Relaxed structures: La0.5Bi0.5Al0.75Sc0.25O3/CaZrO3 on PbTiO3(001)

Each layer is strained to the substrate's lattice, and an alloy is one ordered cell. In a superlattice, the layers' middles were held while the interfaces relaxed.

Bulk La0.5Bi0.5Al0.75Sc0.25O3, strained in its (001) plane, started from a⁻a⁻c⁺ tilts (La0.5Bi0.5Al0.75Sc0.25O3), relaxed in r2SCAN:
{"group": "P-1", "cell": {"a": 5.564, "b": 5.564, "c": 7.621, "alpha": 90.12, "beta": 90.42, "gamma": 90.0}, "sites": [["Al", "1a", 0, 0, 0], ["Al", "1b", 0, 0, 0.5], ["Al", "1e", 0.5, 0.5, 0], ["Bi", "2i", 0.0178, 0.4347, 0.7514], ["La", "2i", 0.4967, 0.0189, 0.2405], ["O", "2i", 0.0523, 0.023, 0.7518], ["O", "2i", 0.1901, 0.285, 0.4817], ["O", "2i", 0.2522, 0.7582, 0.0324], ["O", "2i", 0.2532, 0.2455, 0.02], ["O", "2i", 0.2852, 0.8092, 0.4708], ["O", "2i", 0.4374, 0.5101, 0.7635], ["Sc", "1h", 0.5, 0.5, 0.5]]}

Bulk La0.5Bi0.5Al0.75Sc0.25O3, strained in its (001) plane, started from a⁻a⁻c⁻ tilts (La0.5Bi0.5Al0.75Sc0.25O3), relaxed in r2SCAN:
{"group": "P-1", "cell": {"a": 5.564, "b": 5.564, "c": 7.62, "alpha": 90.13, "beta": 90.41, "gamma": 90.0}, "sites": [["Al", "1a", 0, 0, 0], ["Al", "1b", 0, 0, 0.5], ["Al", "1e", 0.5, 0.5, 0], ["Bi", "2i", 0.0175, 0.435, 0.7513], ["La", "2i", 0.4967, 0.0187, 0.2404], ["O", "2i", 0.0525, 0.0232, 0.7518], ["O", "2i", 0.1901, 0.285, 0.4815], ["O", "2i", 0.2519, 0.7579, 0.0323], ["O", "2i", 0.2535, 0.2452, 0.0203], ["O", "2i", 0.285, 0.809, 0.4707], ["O", "2i", 0.4373, 0.5098, 0.7635], ["Sc", "1h", 0.5, 0.5, 0.5]]}

Bulk CaZrO3, strained in its (001) plane, started from a⁻a⁻c⁻ tilts (CaZrO3), relaxed in r2SCAN:
{"group": "C2/c", "cell": {"a": 9.93, "b": 5.564, "c": 5.564, "beta": 123.94}, "sites": [["Ca", "4e", 0, 0.2405, 0.75], ["O", "4e", 0, 0.1716, 0.25], ["O", "8f", 0.2125, 0.4319, 0.7807], ["Zr", "4d", 0.25, 0.25, 0.5]]}

A superlattice of the two layers (10 Al, 6 Bi, 11 Ca, 7 La, 72 O, 3 Sc and 11 Zr atoms), relaxed in r2SCAN:
120
Lattice="5.564 0 0 0 5.564 0 0.1817 0.053 47.0978" pbc="T T T"
Zr 5.525 0.002 0.157
Al 2.746 2.783 0.168
O 3.855 1.211 0.404
O 4.302 3.919 0.413
Ca 5.514 2.582 1.976
O 2.264 2.935 1.991
Ca 2.797 5.292 1.995
O 0.535 0.228 2.084
O 3.804 1.019 3.63
O 4.504 3.826 3.608
Zr 2.775 2.768 4.029
Zr 5.524 5.567 4.112
O 1.073 1.677 4.539
O 1.676 4.454 4.5
Ca 2.698 0.266 6.068
O 3.355 2.561 6.085
Ca 0.056 3.037 6.087
O 4.964 5.337 6.107
O 1.078 1.7 7.658
O 1.704 4.482 7.658
Zr 2.782 2.782 8.12
Zr 5.564 5.564 8.12
O 3.86 1.082 8.583
O 4.486 3.864 8.583
O 0.579 0.217 10.151
Ca 5.503 2.518 10.151
O 2.203 2.999 10.151
Ca 2.843 5.3 10.151
O 3.86 1.082 11.718
O 4.486 3.864 11.718
Zr 2.782 2.782 12.181
Zr 5.564 5.564 12.181
O 1.078 1.7 12.643
O 1.704 4.482 12.643
Ca 2.721 0.264 14.211
O 3.361 2.565 14.211
Ca 0.061 3.046 14.211
O 4.985 5.347 14.211
O 1.087 1.699 15.764
O 1.7 4.485 15.786
Zr 2.784 2.787 16.237
Zr 5.561 5.575 16.237
O 3.865 1.094 16.728
O 4.484 3.874 16.711
O 0.574 0.249 18.268
Ca 5.492 2.541 18.296
O 2.197 2.988 18.267
Ca 2.849 5.302 18.309
O 4.456 3.918 19.846
O 3.851 1.1 19.946
Zr 2.738 2.781 20.291
Zr 5.598 5.564 20.283
O 1.833 4.631 20.587
O 0.986 1.819 20.734
O 3.167 2.748 22.359
O 5.242 5.449 22.355
La 2.807 0.077 22.493
Ca 5.542 2.811 22.627
O 1.381 1.409 24.038
O 1.431 4.221 24.01
Al 2.818 2.81 24.2
Al 5.572 5.494 24.215
O 4.178 1.372 24.431
O 4.147 4.215 24.433
O 2.464 2.792 26.027
O 0.313 0.145 26.114
Bi 0.165 2.413 26.118
La 2.838 5.471 26.084
O 4.017 1.063 27.843
O 4.547 3.991 27.911
Sc 2.833 2.788 28.04
Al 5.606 5.575 28.047
O 1.104 1.593 28.184
O 1.635 4.512 28.25
La 2.818 0.117 30.021
Bi 5.516 3.159 29.956
O 5.337 5.449 29.966
O 3.187 2.744 30.053
O 1.472 4.239 31.61
O 1.477 1.386 31.704
Al 2.852 2.802 31.857
Al 5.634 5.584 31.857
O 4.226 4.219 32.009
O 4.232 1.366 32.103
O 0.375 0.153 33.748
O 2.517 2.863 33.659
La 2.884 5.483 33.689
Bi 0.183 2.443 33.751
O 4.073 1.09 35.444
O 4.603 4.007 35.528
Sc 2.88 2.811 35.667
Al 5.662 5.593 35.667
O 1.157 1.614 35.806
O 1.686 4.531 35.89
La 2.876 0.138 37.645
Bi 5.577 3.178 37.583
O 5.385 5.469 37.586
O 3.243 2.758 37.675
O 1.532 4.258 39.238
O 1.538 1.403 39.289
Al 5.707 0.048 39.478
Al 2.886 2.818 39.479
O 4.297 4.231 39.65
O 4.3 1.394 39.731
Bi 0.177 2.498 41.347
O 2.549 2.858 41.285
La 2.946 5.509 41.309
O 0.466 0.204 41.37
O 4.151 1.164 43.012
O 4.621 4.057 43.028
Sc 2.951 2.875 43.294
Al 5.697 5.602 43.268
O 1.215 1.644 43.531
O 1.726 4.56 43.512
O 5.341 5.515 45.15
La 2.893 0.25 45.246
Bi 5.693 3.051 45.172
O 3.413 2.76 45.334
O 1.399 1.717 46.785
O 1.824 4.397 46.873
